Relaxed surfaces of MnTa2O6 (P42/mnm)

Miller indices refer to the conventional cell with roughly a = 4.8 Å, c = 9.3 Å. A slab's termination, or an adsorbate's site, needn't be the most stable one. Unless it was free, the lattice is the bulk crystal's, which may come from another functional.

A (100) slab with H added as an adsorbate (1 H, 4 Mn, 24 O and 8 Ta atoms, net moment 1 μB), relaxed in RPBE with the first 24 atoms held:
37
Lattice="4.8591 0 0 0 9.3845 0 0 0 24.2019" pbc="T T F"
O 3.022 2.872 6.067
O 3.022 6.513 6.067
O 3.224 0 6.315
Mn 3.195 4.692 6.672
Ta 2.565 1.555 7.303
Ta 2.565 7.83 7.303
O 1.331 0 7.927
O 1.226 2.815 8.116
O 1.226 6.569 8.116
O 3.791 1.661 8.715
O 4.015 4.692 8.689
O 3.791 7.724 8.715
Ta 0.098 3.131 9.619
Ta 0.098 6.254 9.619
Mn 0.18 0 9.665
O 0.998 4.692 10.474
O 1.057 1.71 10.643
O 1.057 7.674 10.643
O 3.487 2.982 11.06
O 3.487 6.402 11.06
O 3.428 0 11.23
Mn 2.61 4.692 12.039
Ta 2.527 1.562 12.085
Ta 2.527 7.823 12.085
O 1.542 0.018 13.005
O 1.429 3.046 13.103
O 1.442 6.375 13.112
O 3.766 7.612 13.6
O 3.779 1.732 13.655
O 3.816 4.699 13.733
Ta 0.071 3.229 14.356
Ta 0.187 6.313 14.496
Mn 0.098 9.367 14.532
O 0.727 4.691 15.51
O 0.594 7.7 15.632
O 0.321 1.812 15.809
H 0.824 1.955 16.625

A (100) slab with H added as an adsorbate (1 H, 4 Mn, 24 O and 8 Ta atoms, net moment 1 μB), relaxed in RPBE with the first 24 atoms held:
37
Lattice="4.8591 0 0 0 9.3845 0 0 0 24.2019" pbc="T T F"
O 3.022 2.872 6.067
O 3.022 6.513 6.067
O 3.224 0 6.315
Mn 3.195 4.692 6.672
Ta 2.565 1.555 7.303
Ta 2.565 7.83 7.303
O 1.331 0 7.927
O 1.226 2.815 8.116
O 1.226 6.569 8.116
O 3.791 1.661 8.715
O 4.015 4.692 8.689
O 3.791 7.724 8.715
Ta 0.098 3.131 9.619
Ta 0.098 6.254 9.619
Mn 0.18 0 9.665
O 0.998 4.692 10.474
O 1.057 1.71 10.643
O 1.057 7.674 10.643
O 3.487 2.982 11.06
O 3.487 6.402 11.06
O 3.428 0 11.23
Mn 2.61 4.692 12.039
Ta 2.527 1.562 12.085
Ta 2.527 7.823 12.085
O 1.62 0 13.022
O 1.353 3.062 12.968
O 1.353 6.323 12.967
O 3.636 1.917 13.6
O 3.636 7.468 13.6
O 3.791 4.692 13.727
Ta 0.137 3.131 14.375
Ta 0.137 6.253 14.375
Mn 1.125 0 15.392
O 0.737 4.692 15.405
O 0.713 1.793 15.569
O 0.713 7.591 15.569
H 2.323 0 16.402

A (100) slab with H added as an adsorbate (1 H, 4 Mn, 24 O and 8 Ta atoms, net moment 0.8 μB), relaxed in RPBE with the first 24 atoms held:
37
Lattice="4.8591 0 0 0 9.3845 0 0 0 24.2019" pbc="T T F"
O 3.022 2.872 6.067
O 3.022 6.513 6.067
O 3.224 0 6.315
Mn 3.195 4.692 6.672
Ta 2.565 1.555 7.303
Ta 2.565 7.83 7.303
O 1.331 0 7.927
O 1.226 2.815 8.116
O 1.226 6.569 8.116
O 3.791 1.661 8.715
O 4.015 4.692 8.689
O 3.791 7.724 8.715
Ta 0.098 3.131 9.619
Ta 0.098 6.254 9.619
Mn 0.18 0 9.665
O 0.998 4.692 10.474
O 1.057 1.71 10.643
O 1.057 7.674 10.643
O 3.487 2.982 11.06
O 3.487 6.402 11.06
O 3.428 0 11.23
Mn 2.61 4.692 12.039
Ta 2.527 1.562 12.085
Ta 2.527 7.823 12.085
O 1.67 0.045 12.981
O 1.487 3.036 13.094
O 1.392 6.395 13.051
O 3.712 7.488 13.563
O 3.804 1.787 13.682
O 3.871 4.663 13.891
H 3.786 1.019 14.298
Ta 0.151 6.343 14.462
Ta 0.306 3.266 14.556
O 1.016 4.788 15.428
O 0.51 7.57 15.808
O 0.492 1.95 15.86
Mn 0.596 0.06 16.01

A (100) slab (4 Mn, 24 O and 8 Ta atoms), relaxed in RPBE with the first 24 atoms held:
36
Lattice="4.8591 0 0 0 9.3845 0 0 0 24.2019" pbc="T T F"
O 3.022 2.872 6.067
O 3.022 6.513 6.067
O 3.224 0 6.315
Mn 3.195 4.692 6.672
Ta 2.565 1.555 7.303
Ta 2.565 7.83 7.303
O 1.331 0 7.927
O 1.226 2.815 8.116
O 1.226 6.569 8.116
O 3.791 1.661 8.715
O 4.015 4.692 8.689
O 3.791 7.724 8.715
Ta 0.098 3.131 9.619
Ta 0.098 6.254 9.619
Mn 0.18 0 9.665
O 0.998 4.692 10.474
O 1.057 1.71 10.643
O 1.057 7.674 10.643
O 3.487 2.982 11.06
O 3.487 6.402 11.06
O 3.428 0 11.23
Mn 2.61 4.692 12.039
Ta 2.527 1.562 12.085
Ta 2.527 7.823 12.085
O 1.583 0 13.012
O 1.36 3.031 12.988
O 1.36 6.353 12.988
O 3.653 1.877 13.588
O 3.653 7.508 13.588
O 3.761 4.692 13.774
Ta 0.134 3.137 14.4
Ta 0.135 6.247 14.4
Mn 0.772 0 15.033
O 0.792 4.692 15.389
O 0.595 1.82 15.635
O 0.595 7.564 15.635
